Relaxed structures: Ca2AuO2I

Biaxial strain was applied to Ca2AuO2I in the (10-10) plane. Positive strain is tensile. Indices refer to the conventional cell of the ordered crystal (R-3m). The atoms and the rest of the lattice relaxed, so that the only stress is the imposed one.

Ca2AuO2I (R-3m), relaxed in LDA (Quantum ESPRESSO):
{"group": "R-3m", "cell": {"a": 3.785, "c": 29.026}, "sites": [["Au", "3a", 0, 0, 0], ["Ca", "6c", 0, 0, 0.248], ["I", "3b", 0, 0, 0.5], ["O", "6c", 0, 0, 0.0685]]}

Ca2AuO2I (R-3m), -0.75% biaxial strain in the (10-10) plane, relaxed in r2SCAN (VASP):
{"group": "C2/m", "cell": {"a": 6.766, "b": 3.855, "c": 10.089, "beta": 102.77}, "sites": [["Au", "2a", 0, 0, 0], ["Ca", "4i", 0.2476, 0, 0.7452], ["I", "2d", 0, 0.5, 0.5], ["O", "4i", 0.0676, 0, 0.2045]]}

Ca2AuO2I (R-3m), -0.75% biaxial strain in the (10-10) plane, relaxed in PBEsol (VASP):
{"group": "C2/m", "cell": {"a": 6.696, "b": 3.814, "c": 9.99, "beta": 102.73}, "sites": [["Au", "2a", 0, 0, 0], ["Ca", "4i", 0.2475, 0, 0.745], ["I", "2d", 0, 0.5, 0.5], ["O", "4i", 0.0678, 0, 0.2052]]}

Ca2AuO2I (R-3m), -0.75% biaxial strain in the (10-10) plane, relaxed in LDA (Quantum ESPRESSO):
{"group": "C2/m", "cell": {"a": 6.598, "b": 3.757, "c": 9.844, "beta": 102.72}, "sites": [["Au", "2a", 0, 0, 0], ["Ca", "4i", 0.2472, 0, 0.7435], ["I", "2d", 0, 0.5, 0.5], ["O", "4i", 0.0682, 0, 0.2068]]}

Ca2AuO2I (R-3m), +0.75% biaxial strain in the (10-10) plane, relaxed in r2SCAN (VASP):
{"group": "C2/m", "cell": {"a": 6.688, "b": 3.913, "c": 10.239, "beta": 102.71}, "sites": [["Au", "2a", 0, 0, 0], ["Ca", "4i", 0.2496, 0, 0.7464], ["I", "2d", 0, 0.5, 0.5], ["O", "4i", 0.0679, 0, 0.2022]]}

Ca2AuO2I (R-3m), +0.75% biaxial strain in the (10-10) plane, relaxed in PBEsol (VASP):
{"group": "C2/m", "cell": {"a": 6.616, "b": 3.871, "c": 10.141, "beta": 102.72}, "sites": [["Au", "2a", 0, 0, 0], ["Ca", "4i", 0.2495, 0, 0.7461], ["I", "2d", 0, 0.5, 0.5], ["O", "4i", 0.0682, 0, 0.2028]]}

Ca2AuO2I (R-3m), +0.75% biaxial strain in the (10-10) plane, relaxed in LDA (Quantum ESPRESSO):
{"group": "C2/m", "cell": {"a": 6.514, "b": 3.813, "c": 9.993, "beta": 102.73}, "sites": [["Au", "2a", 0, 0, 0], ["Ca", "4i", 0.2489, 0, 0.7446], ["I", "2d", 0, 0.5, 0.5], ["O", "4i", 0.0688, 0, 0.2043]]}

Ca2AuO2I (R-3m), +1.5% biaxial strain in the (10-10) plane, relaxed in r2SCAN (VASP):
{"group": "C2/m", "cell": {"a": 6.649, "b": 3.942, "c": 10.314, "beta": 102.68}, "sites": [["Au", "2a", 0, 0, 0], ["Ca", "4i", 0.2492, 0.5, 0.253], ["I", "2d", 0, 0.5, 0.5], ["O", "4i", 0.0679, 0, 0.201]]}

Ca2AuO2I (R-3m), +1.5% biaxial strain in the (10-10) plane, relaxed in PBEsol (VASP):
{"group": "C2/m", "cell": {"a": 6.576, "b": 3.9, "c": 10.215, "beta": 102.71}, "sites": [["Au", "2a", 0, 0, 0], ["Ca", "4i", 0.2493, 0.5, 0.2532], ["I", "2d", 0, 0.5, 0.5], ["O", "4i", 0.0682, 0, 0.2016]]}

Ca2AuO2I (R-3m), +1.5% biaxial strain in the (10-10) plane, relaxed in LDA (Quantum ESPRESSO):
{"group": "C2/m", "cell": {"a": 6.472, "b": 3.842, "c": 10.068, "beta": 102.73}, "sites": [["Au", "2a", 0, 0, 0], ["Ca", "4i", 0.25, 0, 0.7452], ["I", "2d", 0, 0.5, 0.5], ["O", "4i", 0.0691, 0, 0.2031]]}

Ca2AuO2I (R-3m), +1.5% biaxial strain in the (10-10) plane, other dimensions held, relaxed in r2SCAN (VASP):
{"group": "C2/m", "cell": {"a": 6.727, "b": 3.942, "c": 10.309, "beta": 102.56}, "sites": [["Au", "2a", 0, 0, 0], ["Ca", "4i", 0.2499, 0.5, 0.2524], ["I", "2d", 0, 0.5, 0.5], ["O", "4i", 0.0678, 0, 0.2011]]}

Ca2AuO2I (R-3m), +1.5% biaxial strain in the (10-10) plane, other dimensions held, relaxed in PBEsol (VASP):
{"group": "C2/m", "cell": {"a": 6.656, "b": 3.9, "c": 10.209, "beta": 102.55}, "sites": [["Au", "2a", 0, 0, 0], ["Ca", "4i", 0.2499, 0, 0.7474], ["I", "2d", 0, 0.5, 0.5], ["O", "4i", 0.0681, 0, 0.2017]]}

Ca2AuO2I (R-3m), +1.5% biaxial strain in the (10-10) plane, other dimensions held, relaxed in LDA (Quantum ESPRESSO):
{"group": "C2/m", "cell": {"a": 6.556, "b": 3.842, "c": 10.061, "beta": 102.55}, "sites": [["Au", "2a", 0, 0, 0], ["Ca", "4i", 0.2492, 0, 0.7458], ["I", "2d", 0, 0.5, 0.5], ["O", "4i", 0.0689, 0, 0.2032]]}
